Relaxed structures from a DFT study of one Ru atom on free-standing monolayer 1H-WS2 with two S vacancies, one in each face and as close as they can be

They can include metastable forms and reference structures, such as a clean host or a free molecule. Learned potentials proposed many of the starting structures, and made any amorphous part.

A slab (RuS52W27), relaxed in r2SCAN+rVV10:
80
Lattice="14.2655 8.2362 0 -14.2655 8.2362 0 0 0 17" pbc="T T F"
S -4.743 2.738 6.724
S -1.541 2.667 6.724
S 1.54 2.672 6.73
S 4.741 2.738 6.723
S -6.343 5.49 6.725
S -3.161 5.466 6.726
S -0.003 5.47 6.728
S 3.159 5.471 6.725
S 6.34 5.491 6.726
S 9.528 5.502 6.73
S -11.183 8.235 6.727
S -7.951 8.239 6.725
S -4.757 8.234 6.727
S -1.586 8.234 6.726
S 1.583 8.235 6.726
S 4.753 8.237 6.727
S 7.947 8.238 6.725
S 11.181 8.236 6.727
S -6.341 10.983 6.726
S -3.16 10.999 6.724
S -0.001 10.997 6.724
S 3.152 11.003 6.726
S 6.338 10.983 6.726
S 4.737 13.735 6.724
S -1.545 13.801 6.727
S 1.541 13.804 6.721
W -1.472 0.851 8.297
W -3.152 3.628 8.288
W -0.002 3.625 8.292
W 3.152 3.633 8.285
W -6.337 3.658 8.286
W 6.334 3.658 8.286
W -11.125 6.421 8.29
W -7.937 6.408 8.286
W -4.75 6.397 8.286
W -1.584 6.394 8.287
W 1.581 6.396 8.286
W 4.748 6.399 8.286
W 7.934 6.41 8.287
W 11.127 6.426 8.291
W -12.798 9.081 8.297
W -6.351 9.149 8.286
W 6.348 9.15 8.286
W -9.547 9.15 8.285
W -3.169 9.159 8.286
W -0.002 9.157 8.286
W 3.164 9.162 8.287
W 9.541 9.151 8.286
W -4.749 11.903 8.287
W -1.571 11.923 8.284
W 1.565 11.931 8.287
W 4.745 11.905 8.286
W 0.003 14.774 8.294
S -4.746 2.739 9.846
S 4.743 2.739 9.846
S -9.524 5.498 9.848
S -6.343 5.49 9.846
S -3.163 5.468 9.848
S -0.002 5.475 9.848
S 3.161 5.471 9.847
S 6.34 5.491 9.847
S 9.524 5.499 9.847
S -7.95 8.239 9.846
S -4.757 8.235 9.844
S -1.586 8.235 9.846
S 1.583 8.235 9.847
S 4.753 8.237 9.845
S 7.945 8.24 9.847
S -6.341 10.982 9.847
S -3.158 10.997 9.847
S -0.002 10.994 9.846
S 3.153 11.002 9.847
S 6.338 10.983 9.846
S -1.533 13.793 9.849
S -1.546 2.659 9.859
S 1.548 2.666 9.85
S -11.188 8.24 9.853
S 11.18 8.249 9.854
S 1.532 13.81 9.858
Ru -14.248 8.231 10.279
